Relaxed surfaces of Ba5V3O13 (P63/m)

Miller indices refer to the conventional cell with roughly a = 10.4 Å, c = 7.9 Å. A slab's termination, or an adsorbate's site, needn't be the most stable one. Unless it was free, the lattice is the bulk crystal's, which may come from another functional.

A (0001) slab (10 Ba, 26 O and 6 V atoms), relaxed in r2SCAN+U with the first 8 atoms held:
42
Lattice="10.5141 0 0 -5.2571 9.1055 0 0 0 23.6879" pbc="T T F"
O 7.344 0.858 9.996
O 2.328 2.316 9.996
O 6.099 5.931 9.996
Ba 5.257 3.035 10.604
Ba 0 6.07 10.582
O -0.842 3.174 11.189
O 2.929 6.79 11.189
O -2.087 8.247 11.189
Ba 5.267 3.039 6.873
O 7.386 0.941 7.293
O 2.371 2.236 7.294
O 6.01 5.92 7.292
V 6.507 0.309 8.602
O 4.954 1.113 8.584
V 2.271 3.315 8.601
O 7.084 3.735 8.59
O 3.742 4.261 8.58
V 6.997 5.481 8.604
O 0.834 4.206 8.659
O -2.029 6.284 8.658
O 1.196 7.725 8.657
Ba -1.183 2.267 8.825
Ba 3.88 6.938 8.82
Ba -2.695 8.998 8.821
O -5.254 9.099 9.836
O -0.003 0.008 11.345
Ba 7.952 0.108 12.365
Ba 1.377 2.169 12.366
Ba 6.439 6.838 12.361
O 4.06 1.38 12.529
O 7.286 2.822 12.526
O 4.423 4.899 12.526
V -1.741 3.624 12.581
O 1.515 4.846 12.606
O -1.828 5.37 12.595
V 2.987 5.791 12.585
O 0.304 7.992 12.601
V -1.249 8.796 12.583
O -0.754 3.184 13.893
O 2.889 6.871 13.891
O -2.128 8.163 13.892
Ba -0.012 6.068 14.313

A (0001) slab (10 Ba, 26 O and 6 V atoms), relaxed in r2SCAN+U with the first 17 atoms held:
42
Lattice="10.5141 0 0 -5.2571 9.1055 0 0 0 23.6879" pbc="T T F"
Ba 5.267 3.039 6.874
O 7.386 0.941 7.294
O 2.371 2.236 7.295
O 6.01 5.92 7.294
V 6.507 0.309 8.604
O 4.954 1.113 8.585
V 2.271 3.315 8.602
O 7.084 3.735 8.591
O 3.742 4.261 8.582
V 6.997 5.481 8.605
O 0.834 4.206 8.661
O -2.029 6.284 8.659
O 1.196 7.725 8.658
Ba -1.183 2.267 8.826
Ba 3.88 6.938 8.822
Ba -2.695 8.998 8.822
O -5.254 9.099 9.837
O 7.312 0.906 10.001
O 2.387 2.32 10.002
O 6.073 5.879 10.001
Ba 0 6.07 10.383
Ba 5.258 3.036 10.773
O -0.769 3.297 11.134
O 2.786 6.791 11.132
O -2.019 8.128 11.133
O -0.005 0.009 11.345
Ba 6.446 6.828 12.346
Ba 7.937 0.11 12.35
Ba 1.385 2.18 12.351
O 4.027 1.341 12.484
O 7.342 2.813 12.483
V -1.697 3.652 12.538
O 4.405 4.953 12.48
V 2.943 5.814 12.539
V -1.248 8.749 12.54
O 1.517 4.83 12.611
O -1.842 5.378 12.6
O 0.315 8.002 12.608
O -0.714 3.196 13.846
O 2.861 6.898 13.843
O -2.143 8.132 13.844
Ba -0.009 6.067 14.28

A (0001) slab with H added as an adsorbate (10 Ba, 1 H, 26 O and 6 V atoms, net moment 1 μB), relaxed in r2SCAN+U with the first 17 atoms held:
43
Lattice="10.5141 0 0 -5.2571 9.1055 0 0 0 23.6879" pbc="T T F"
Ba 5.267 3.039 6.874
O 7.386 0.941 7.294
O 2.371 2.236 7.295
O 6.01 5.92 7.294
V 6.507 0.309 8.604
O 4.954 1.113 8.585
V 2.271 3.315 8.602
O 7.084 3.735 8.591
O 3.742 4.261 8.582
V 6.997 5.481 8.605
O 0.834 4.206 8.661
O -2.029 6.284 8.659
O 1.196 7.725 8.658
Ba -1.183 2.267 8.826
Ba 3.88 6.938 8.822
Ba -2.695 8.998 8.822
O -5.254 9.099 9.837
O 7.324 0.913 9.992
O 2.382 2.317 9.989
O 6.082 5.9 10.003
Ba -0.025 6.079 10.367
Ba 5.326 2.943 10.732
O 2.632 6.84 11.072
O -1.613 8.121 11.133
O -0.7 3.27 11.176
O 0.444 0.151 11.265
O 3.895 4.566 12.135
Ba 8.398 0.171 12.172
Ba -3.978 6.975 12.339
Ba 1.648 2.611 12.423
O 7.412 2.702 12.503
V -1.679 3.622 12.549
V 2.974 5.926 12.496
O 4.023 1.489 12.557
O -1.934 5.327 12.559
V -1.141 8.89 12.65
O 1.435 5.334 13.05
O 0.623 8.501 13.445
O 3.841 7.02 13.471
O -0.709 3.297 13.907
O -2.076 7.98 13.86
H 0.676 9.074 14.222
Ba -0.463 6.059 14.501

A (0001) slab with H added as an adsorbate (10 Ba, 1 H, 26 O and 6 V atoms, net moment 1 μB), relaxed in r2SCAN+U with the first 17 atoms held:
43
Lattice="10.5141 0 0 -5.2571 9.1055 0 0 0 23.6879" pbc="T T F"
Ba 5.267 3.039 6.874
O 7.386 0.941 7.294
O 2.371 2.236 7.295
O 6.01 5.92 7.294
V 6.507 0.309 8.604
O 4.954 1.113 8.585
V 2.271 3.315 8.602
O 7.084 3.735 8.591
O 3.742 4.261 8.582
V 6.997 5.481 8.605
O 0.834 4.206 8.661
O -2.029 6.284 8.659
O 1.196 7.725 8.658
Ba -1.183 2.267 8.826
Ba 3.88 6.938 8.822
Ba -2.695 8.998 8.822
O -5.254 9.099 9.837
O 7.308 0.937 9.992
O 2.396 2.335 10.012
O 6.069 5.881 9.997
Ba 0.028 6.156 10.39
Ba 5.273 3.002 10.823
O 2.906 6.773 11.107
O -1.73 8.075 11.116
O -0.788 2.806 11.284
O -4.781 9.053 11.253
Ba 8.47 0.175 12.06
Ba -3.842 6.794 12.307
Ba 1.558 2.25 12.425
O -1.765 5.206 12.407
O 4.045 1.395 12.559
O 7.343 2.694 12.629
V -1.682 3.488 12.588
O 4.432 4.99 12.58
V 2.994 5.881 12.574
O 0.598 7.901 12.609
O 1.56 4.896 12.675
V -1.111 8.781 12.668
H 1.322 7.846 13.262
O 2.936 7.098 13.777
O -1.93 7.869 13.908
O -0.711 3.245 13.969
Ba -0.196 5.869 14.338

A (0001) slab with H added as an adsorbate (10 Ba, 1 H, 26 O and 6 V atoms, net moment 1 μB), relaxed in r2SCAN+U with the first 17 atoms held:
43
Lattice="10.5141 0 0 -5.2571 9.1055 0 0 0 23.6879" pbc="T T F"
Ba 5.267 3.039 6.874
O 7.386 0.941 7.294
O 2.371 2.236 7.295
O 6.01 5.92 7.294
V 6.507 0.309 8.604
O 4.954 1.113 8.585
V 2.271 3.315 8.602
O 7.084 3.735 8.591
O 3.742 4.261 8.582
V 6.997 5.481 8.605
O 0.834 4.206 8.661
O -2.029 6.284 8.659
O 1.196 7.725 8.658
Ba -1.183 2.267 8.826
Ba 3.88 6.938 8.822
Ba -2.695 8.998 8.822
O -5.254 9.099 9.837
O 7.302 0.902 10.012
O 2.393 2.317 10.004
O 6.061 5.866 9.992
Ba -0.062 6.088 10.432
Ba 5.309 3.103 10.669
O -0.894 3.371 11.141
O 2.678 6.713 11.129
O -1.939 8.14 11.096
O 4.977 9.051 11.311
Ba 1.254 1.995 12.3
Ba 6.39 6.892 12.312
Ba 7.739 0.025 12.396
O 4.445 4.936 12.433
V 2.939 5.714 12.507
O 4.263 1.556 12.589
O 7.28 2.795 12.571
V -1.763 3.65 12.6
O 1.576 4.653 12.611
V -1.382 8.789 12.659
O -1.891 5.373 12.788
O 0.135 7.93 13.002
H 4.617 1.945 13.398
O -2.81 8.755 13.62
O -0.721 3.126 13.842
O 2.809 6.755 13.844
Ba 0.175 5.798 14.365

A (0001) slab with H added as an adsorbate (10 Ba, 1 H, 26 O and 6 V atoms, net moment 1 μB), relaxed in r2SCAN+U with the first 17 atoms held:
43
Lattice="10.5141 0 0 -5.2571 9.1055 0 0 0 23.6879" pbc="T T F"
Ba 5.267 3.039 6.874
O 7.386 0.941 7.294
O 2.371 2.236 7.295
O 6.01 5.92 7.294
V 6.507 0.309 8.604
O 4.954 1.113 8.585
V 2.271 3.315 8.602
O 7.084 3.735 8.591
O 3.742 4.261 8.582
V 6.997 5.481 8.605
O 0.834 4.206 8.661
O -2.029 6.284 8.659
O 1.196 7.725 8.658
Ba -1.183 2.267 8.826
Ba 3.88 6.938 8.822
Ba -2.695 8.998 8.822
O -5.254 9.099 9.837
O 7.304 0.898 10.013
O 2.388 2.309 9.99
O 6.058 5.869 9.988
Ba -0.058 6.091 10.42
Ba 5.291 3.06 10.734
O -0.839 3.385 11.135
O 2.691 6.743 11.127
O -2.072 8.147 11.161
O 5.008 9.061 11.318
Ba 1.311 2.013 12.257
Ba 6.42 6.86 12.285
Ba 7.78 0.047 12.392
O 4.469 4.98 12.412
O 4.145 1.45 12.452
O 7.345 2.788 12.547
V 2.959 5.739 12.496
V -1.711 3.648 12.594
O 1.609 4.661 12.587
V -1.262 8.877 12.592
O -1.859 5.369 12.792
O 0.163 7.879 12.897
O -0.666 3.131 13.842
O 2.816 6.764 13.847
O -2.802 8.699 13.798
Ba 0.218 5.779 14.337
H -2.615 8.991 14.693
